Relaxed point defects in Zr36In3Cd15N19 (P3m1)

Each is one defect in a periodic cell, named by the atoms that it adds and removes. Nearby atoms may have rearranged, and its site needn't be the most stable one. Unless it was free, the lattice is the bulk crystal's, which may come from another functional.

One N vacancy (Cd15In3N18Zr36), relaxed in r2SCAN:
72
Lattice="4.9638 8.5976 0 4.9638 -8.5976 0 0 0 -14.8621" pbc="T T T"
N 3.313 -5.732 -14.825
N 6.615 -5.732 -14.825
N 1.657 -2.862 -14.825
N 4.964 -2.866 -14.812
N 8.271 -2.862 -14.825
N 0 0 -14.833
N 3.307 -0.003 -14.825
N 6.62 -0.003 -14.825
N 4.964 2.866 -14.83
Zr 4.964 -6.695 -13.611
Zr 3.301 -3.826 -13.601
Zr 6.627 -3.826 -13.601
Zr 1.648 -0.952 -13.611
Zr 8.28 -0.952 -13.611
Zr 4.964 -0.945 -13.601
Zr 3.311 1.912 -13.616
Zr 6.616 1.912 -13.616
Zr 4.964 4.774 -13.616
In 4.964 -4.814 -11.108
In 3.277 -1.892 -11.108
In 6.651 -1.892 -11.108
Cd 1.64 0.947 -11.107
Cd 8.288 0.947 -11.107
Cd 4.964 0.981 -11.109
Cd 3.332 3.808 -11.109
Cd 6.596 3.808 -11.109
Cd 4.964 6.704 -11.107
Zr 4.964 -6.694 -8.605
Zr 3.3 -3.826 -8.616
Zr 6.627 -3.826 -8.616
Zr 1.648 -0.952 -8.605
Zr 8.279 -0.952 -8.605
Zr 4.964 -0.945 -8.616
Zr 3.312 1.912 -8.6
Zr 6.616 1.912 -8.6
Zr 4.964 4.774 -8.6
N 3.312 -5.732 -7.392
N 6.615 -5.732 -7.392
N 1.656 -2.863 -7.392
N 4.964 -2.866 -7.406
N 8.271 -2.863 -7.392
N 0 0 -7.383
N 3.308 -0.003 -7.392
N 6.62 -0.003 -7.392
N 4.964 2.866 -7.386
Zr 4.964 -4.773 -6.186
Zr 3.312 -1.912 -6.186
Zr 6.616 -1.912 -6.186
Zr 1.655 0.956 -6.178
Zr 4.964 0.954 -6.18
Zr 8.272 0.956 -6.178
Zr 3.308 3.822 -6.18
Zr 6.62 3.822 -6.18
Zr 4.964 6.686 -6.178
Cd 4.964 -6.68 -3.677
Cd 3.312 -3.819 -3.678
Cd 6.616 -3.819 -3.678
Cd 1.661 -0.959 -3.677
Cd 4.964 -0.959 -3.678
Cd 8.267 -0.959 -3.677
Cd 3.313 1.913 -3.677
Cd 6.615 1.913 -3.677
Cd 4.964 4.773 -3.677
Zr 4.964 -4.773 -1.169
Zr 3.312 -1.912 -1.169
Zr 6.615 -1.912 -1.169
Zr 1.655 0.956 -1.176
Zr 4.964 0.953 -1.175
Zr 8.272 0.956 -1.176
Zr 3.308 3.822 -1.175
Zr 6.62 3.822 -1.175
Zr 4.964 6.686 -1.176
